Relaxed surfaces of SrI2 (Pbca)

Miller indices refer to the conventional cell with roughly a = 15.4 Å, b = 8.3 Å, c = 8.0 Å. A slab's termination, or an adsorbate's site, needn't be the most stable one. Unless it was free, the lattice is the bulk crystal's, which may come from another functional.

A (211) slab (48 I and 24 Sr atoms), relaxed in r2SCAN:
72
Lattice="11.5129 0 0 -0.4435 19.2796 0 0 0 28.841" pbc="T T F"
I 1.265 0.853 7.704
I 8.117 18.113 8.102
I 9.7 4.071 8.202
I 11.002 8.477 8.225
I 4.175 13.428 8.389
I 4.017 4.636 8.561
I 9.778 13.997 8.666
I 3.843 17.395 9.2
Sr 6.709 15.57 9.423
Sr 0.682 5.759 9.592
I 6.747 8.719 9.578
Sr 3.735 1.423 9.65
Sr 10.293 1.025 9.775
Sr 9.481 10.832 9.814
Sr 1.464 15.151 9.819
Sr 7.027 5.305 9.919
Sr 4.266 10.765 10.404
I 6.992 2.027 10.561
I 1.114 11.86 10.604
I 1.332 2.988 11.333
I 2.548 7.953 11.284
I 6.936 12.575 11.258
I -0.284 17.542 11.278
I 9.659 5.918 11.859
I 6.809 16.792 12.452
I 5.345 5.064 12.825
I 2.777 14.817 12.828
I 4.101 0.447 12.908
I 9.931 10.04 13.028
I 9.91 1.303 13.337
I 4.161 10.856 13.725
I 9.871 14.033 13.89
Sr 6.716 2.288 14.033
Sr 1.04 12.155 13.971
Sr 9.571 17.323 14.22
Sr 3.662 7.457 14.348
Sr 7.407 11.823 14.493
Sr 1.498 1.957 14.621
Sr 4.354 16.992 14.808
Sr 10.03 7.125 14.87
I 1.199 5.247 14.951
I 6.908 8.424 15.116
I 1.159 17.977 15.504
I 1.138 9.24 15.813
I 6.968 18.832 15.932
I 8.292 4.463 16.013
I 5.724 14.216 16.016
I 4.261 2.487 16.389
I 1.411 13.361 16.982
I 9.738 16.292 17.508
I 11.353 1.738 17.563
I 4.134 6.704 17.583
I 8.521 11.327 17.557
I 9.956 7.419 18.237
I 4.077 17.252 18.28
Sr 6.803 8.515 18.437
Sr 4.043 13.975 18.922
Sr 9.606 4.129 19.022
Sr 1.588 8.447 19.027
Sr 0.776 18.255 19.066
Sr 10.388 13.52 19.249
Sr 7.334 17.856 19.191
I 4.322 10.56 19.263
Sr 4.36 3.71 19.418
I 7.227 1.884 19.641
I 1.292 5.283 20.175
I 7.053 14.644 20.28
I 6.895 5.852 20.452
I 0.067 10.802 20.616
I 1.369 15.208 20.639
I 2.953 1.166 20.739
I 9.804 18.427 21.136

A (100) slab (16 I and 8 Sr atoms), relaxed in r2SCAN:
24
Lattice="7.9825 0 0 0 8.2962 0 0 0 29.4418" pbc="T T F"
I 0.993 5.264 7.636
I 4.985 7.18 7.636
Sr 6.26 4.746 9.296
Sr 2.268 7.699 9.296
I 0.017 1.917 10.258
I 4.008 2.231 10.258
I 4.104 6.05 11.557
I 0.113 6.394 11.557
Sr 5.83 0.469 12.552
Sr 1.839 3.679 12.552
I 2.752 0.877 13.975
I 6.743 3.271 13.975
I 2.752 5.025 15.467
I 6.743 7.42 15.467
Sr 5.83 4.617 16.89
Sr 1.839 7.827 16.89
I 4.104 1.902 17.884
I 0.113 2.246 17.884
I 0.017 6.065 19.184
I 4.008 6.379 19.184
Sr 6.26 0.598 20.146
Sr 2.268 3.55 20.146
I 0.993 1.116 21.805
I 4.985 3.032 21.805

A (110) slab (32 I and 16 Sr atoms), relaxed in r2SCAN with the first 20 atoms held:
48
Lattice="7.9825 0 0 0 17.555 0 0 0 29.1419" pbc="T T F"
Sr 6.188 12.325 12.09
I 5.248 9.168 12.283
I 4.032 14.996 12.378
I 0.041 15.129 12.627
I 4.032 5.322 12.859
I 0.041 5.456 13.108
I 1.257 11.283 13.203
Sr 2.196 8.127 13.396
I 2.735 1.246 13.878
Sr 5.786 17.298 14.131
Sr 2.196 13.891 15.011
I 5.248 12.388 15.264
Sr 5.786 5.508 15.746
I 6.726 2.351 15.939
I 7.942 8.179 16.034
I 3.95 8.312 16.283
I 7.942 16.06 16.515
I 3.95 16.194 16.764
I 2.735 4.466 16.859
Sr 1.795 1.309 17.052
I 5.309 8.447 8
I 7.309 16.334 8.079
I 0.064 4.089 8.619
Sr 5.936 1.602 8.759
I 4.037 4.295 8.899
I 4.481 13.054 9.083
I 0.345 12.029 9.31
I 2.971 0.454 9.54
Sr 3.131 10.217 9.469
Sr 1.771 14.955 9.78
I 1.292 7.778 10.241
Sr 6.179 6.344 10.317
Sr 1.914 3.193 11.237
I 6.906 1.666 11.788
I 1.076 11.968 17.354
Sr 6.068 10.441 17.905
Sr 1.803 7.29 18.825
I 6.69 5.857 18.901
Sr 6.211 16.234 19.362
I 5.011 13.18 19.602
Sr 4.852 3.417 19.673
I 7.637 1.605 19.832
I 3.501 0.581 20.059
I 3.946 9.339 20.243
Sr 2.047 12.033 20.383
I 7.919 9.545 20.523
I 2.674 5.187 21.142
I 0.674 14.856 21.063

A (210) slab (32 I and 16 Sr atoms), relaxed in r2SCAN with the first 20 atoms held:
48
Lattice="7.9825 0 0 0 22.6861 0 0 0 24.8228" pbc="T T F"
Sr 1.795 0.771 10.548
Sr 2.196 12.114 10.548
Sr 2.196 6.136 10.877
Sr 1.795 17.479 10.877
I 4.032 3.308 11.272
I 5.248 10.772 11.272
I 7.942 14.651 11.272
I 6.726 22.115 11.272
I 0.041 3.515 11.465
I 3.95 14.858 11.465
I 7.942 7.036 13.358
I 4.032 18.379 13.358
I 3.95 7.242 13.55
I 1.257 11.121 13.551
I 0.041 18.585 13.55
I 2.735 22.464 13.551
Sr 5.786 4.415 13.946
Sr 6.188 15.758 13.946
Sr 6.188 9.78 14.274
Sr 5.786 21.123 14.274
I 7.968 0.783 7.674
I 4.006 12.126 7.674
I 3.969 1.261 7.847
I 0.023 12.604 7.847
I 1.041 5.129 7.912
I 2.95 16.472 7.912
Sr 6.28 9.86 8.443
Sr 5.694 21.203 8.443
Sr 6.277 3.567 8.686
Sr 5.696 14.91 8.686
I 5.06 6.772 9.007
I 6.913 18.116 9.007
I 1.242 9.078 9.664
I 2.75 20.421 9.664
I 6.741 1.473 15.159
I 5.233 12.816 15.159
I 2.922 3.778 15.816
I 1.069 15.121 15.816
Sr 1.705 6.983 16.136
Sr 2.286 18.326 16.136
Sr 1.702 0.691 16.38
Sr 2.289 12.034 16.38
I 6.941 5.421 16.91
I 5.033 16.764 16.91
I 4.014 9.289 16.976
I 7.96 20.632 16.976
I 0.015 9.767 17.149
I 3.976 21.11 17.149
